Relaxed crystal structures

RbMo5O8 (C2/m), relaxed in r2SCAN+U:
{"group": "C2/m", "cell": {"a": 15.715, "b": 3.264, "c": 7.738, "beta": 105.45}, "sites": [["Rb", "2d", 0, 0.5, 0.5], ["Mo", "2a", 0, 0, 0], ["Mo", "4i", 0.1606, 0.5, 0.9674], ["Mo", "4i", 0.2029, 0.5, 0.333], ["O", "4i", 0.0751, 0.5, 0.139], ["O", "4i", 0.231, 0, 0.1531], ["O", "4i", 0.9092, 0, 0.1661], ["O", "4i", 0.1735, 0, 0.4742]]}

K3Mo4O12 (R-3), relaxed in r2SCAN+U:
{"group": "R-3", "cell": {"a": 15.054, "c": 10.391}, "sites": [["K", "18f", 0.2993, 0.068, 0.8105], ["Mo", "3a", 0, 0, 0], ["Mo", "3b", 0, 0, 0.5], ["Mo", "18f", 0.19, 0.0468, 0.2544], ["O", "18f", 0.099, 0.9775, 0.3795], ["O", "18f", 0.1289, 0.0705, 0.1209], ["O", "18f", 0.284, 0.1666, 0.3091], ["O", "18f", 0.2415, 0.9684, 0.2158]]}

Na3Mo4O12 (R-3), relaxed in r2SCAN+U:
{"group": "R-3", "cell": {"a": 13.559, "c": 10.265}, "sites": [["Na", "18f", 0.3351, 0.097, 0.8244], ["Mo", "3a", 0, 0, 0], ["Mo", "3b", 0, 0, 0.5], ["Mo", "18f", 0.2156, 0.0679, 0.2379], ["O", "18f", 0.1367, 1.0234, 0.387], ["O", "18f", 0.1296, 0.0999, 0.1316], ["O", "18f", 0.3338, 0.2, 0.2852], ["O", "18f", 0.2414, 0.9535, 0.2147]]}

K3Mo4O12 (R-3), relaxed in r2SCAN+U:
{"group": "R-3", "cell": {"a": 14.217, "c": 10.662}, "sites": [["K", "18f", 0.3408, 0.0937, 0.8183], ["Mo", "3a", 0, 0, 0], ["Mo", "3b", 0, 0, 0.5], ["Mo", "18f", 0.2113, 0.0784, 0.2405], ["O", "18f", 0.138, 0.0568, 0.3854], ["O", "18f", 0.1295, 0.0928, 0.1228], ["O", "18f", 0.3286, 0.205, 0.2732], ["O", "18f", 0.2293, 0.9648, 0.2355]]}

K3Mo4O12 (C2/m), relaxed in r2SCAN+U:
{"group": "C2/m", "cell": {"a": 29.572, "b": 5.965, "c": 7.79, "beta": 90.15}, "sites": [["K", "2a", 0, 0, 0], ["K", "2c", 0, 0, 0.5], ["K", "4i", 0.3208, 0, 0.4898], ["K", "4i", 0.4413, 0, 0.7766], ["Mo", "4i", 0.1287, 0, 0.2783], ["Mo", "4i", 0.2156, 0, 0.7831], ["Mo", "4i", 0.3317, 0, 0.9958], ["Mo", "4i", 0.4381, 0, 0.2619], ["O", "4i", 0.0699, 0, 0.2421], ["O", "4i", 0.1381, 0, 0.4965], ["O", "4i", 0.2336, 0, 0.5731], ["O", "4i", 0.2643, 0, 0.9152], ["O", "4i", 0.3991, 0, 0.0825], ["O", "4i", 0.4121, 0, 0.4634], ["O", "8j", 0.0251, 0.2703, 0.755], ["O", "8j", 0.1518, 0.2546, 0.1895], ["O", "8j", 0.184, 0.2517, 0.8234]]}

Sc2Mo6O21 (R-3), relaxed in r2SCAN:
{"group": "R-3", "cell": {"a": 12.564, "c": 10.269}, "sites": [["Sc", "3a", 0, 0, 0], ["Sc", "3b", 0, 0, 0.5], ["Mo", "18f", 0.2134, 0.1961, 0.2367], ["O", "18f", 0.1483, 0.1098, 0.3781], ["O", "18f", 0.096, 0.1566, 0.1185], ["O", "18f", 0.2805, 0.3468, 0.2753], ["O", "9d", 0.5, 0, 0.5]]}

Tl3Mo4O12 (R-3), relaxed in r2SCAN+U:
{"group": "R-3", "cell": {"a": 15.203, "c": 10.432}, "sites": [["Tl", "18f", 0.3115, 0.0757, 0.8143], ["Mo", "3a", 0, 0, 0], ["Mo", "3b", 0, 0, 0.5], ["Mo", "18f", 0.1896, 0.0532, 0.2471], ["O", "18f", 0.1066, 0.9912, 0.3801], ["O", "18f", 0.1254, 0.0811, 0.1224], ["O", "18f", 0.2897, 0.1697, 0.2993], ["O", "18f", 0.2345, 0.9726, 0.1981]]}

K3Mo4O12 (R-3), relaxed in HSE06:
{"group": "R-3", "cell": {"a": 15.392, "c": 10.588}, "sites": [["K", "18f", 0.3108, 0.0774, 0.8376], ["Mo", "3a", 0, 0, 0], ["Mo", "3b", 0, 0, 0.5], ["Mo", "18f", 0.1817, 0.032, 0.2565], ["O", "18f", 0.0984, 0.9817, 0.3868], ["O", "18f", 0.1111, 0.0039, 0.114], ["O", "18f", 0.2582, 0.1599, 0.2772], ["O", "18f", 0.2496, 0.9692, 0.2551]]}
